Monoclinic MgV2O2F8 from first principles

The starting structure is a guess, made by putting other elements into another crystal's structure, and relaxing or resizing it with learned potentials.

Method
Our DFT code relaxed the cell in r2SCAN+D3(BJ), with our DFT code's soft PAW datasets, plane waves to 500 eV, Gaussian smearing of 0.02 eV. A copy was also relaxed with the hybrid HSE06+D3(BJ) (our DFT code) and rVV10 (our DFT code).

Computing times, on virtual CPUs of a shared AMD EPYC server
Method | k-points | One run
r2SCAN+D3(BJ) (our DFT code) | 5×5×4 | 53 s on 1 CPU
rVV10 (our DFT code) | 5×5×4 | 30 s on 1 CPU
r2SCAN+rVV10 (our DFT code) | 5×5×4 | 36 s on 2 CPUs
SCAN+rVV10 (VASP) | 5×5×4 | not given
DD-r2SCANH (VASP) | 3×3×2 | not given
HSE06+D3(BJ) (our DFT code) | 3×3×2 | 37 s on 1 CPU
One run is the wall time to compute the 13-atom cell from scratch, at fixed geometry with those k-points, plus any analysis of its bands, orbitals and charges, which differs between methods. One run of DD-r2SCANH (VASP) leaves out the run for its permittivity. Semilocal runs correct the energies, forces and stresses of HSE06+D3(BJ) (our DFT code) for a coarse k-mesh, and a single run's time leaves them out.

HSE06+D3(BJ) (our DFT code): In tests on layered crystals, this functional made a layer's own lattice about 1% too small, and put the layers about 3% too close. The HSE06+D3(BJ) k-mesh is coarse, which can put its gap about 0.05 eV off.

Structure
Monoclinic, C2/m (No. 12), with a = 8.466 Å, b = 6.399 Å, c = 7.506 Å, β = 117.1°
O 4i (0.232, 0, 0.548)
F 4i (0.115, 0, 0.822), 4i (0.453, 0, 0.138), 8j (0.168, 0.219, 0.165)
Mg 2a (0, 0, 0)
V 4i (0.688, 0, 0.221)

Mg has 6 F at 1.98 Å; V has 4 F at 1.80 to 1.83 and 1 O at 1.55 Å.

Properties
Property | Method and value
Band gap (eV) | r2SCAN+D3(BJ) gives 3.79, HSE06+D3(BJ) gives 5.60, rVV10 gives 3.21
Formation energy (eV/atom) | r2SCAN+D3(BJ) gives −3.104, HSE06+D3(BJ) gives −2.941, rVV10 gives −3.007
Volume per atom (Å³) | r2SCAN+D3(BJ) gives 13.93, HSE06+D3(BJ) gives 14.01, rVV10 gives 14.29
Bulk modulus (GPa) | HSE06+D3(BJ) gives 24, rVV10 gives 24
Shear modulus (GPa) | HSE06+D3(BJ) gives 12, rVV10 gives 9

In r2SCAN+D3(BJ) the gap is direct; the valence edge is mainly F p and O p; the conduction edge is mainly V d. The hybrid DD-r2SCANH in the program VASP disagrees on the band gap, giving 8.63 eV.

Stability
At 0 K, r2SCAN+D3(BJ) finds no imaginary vibration at the zone centre.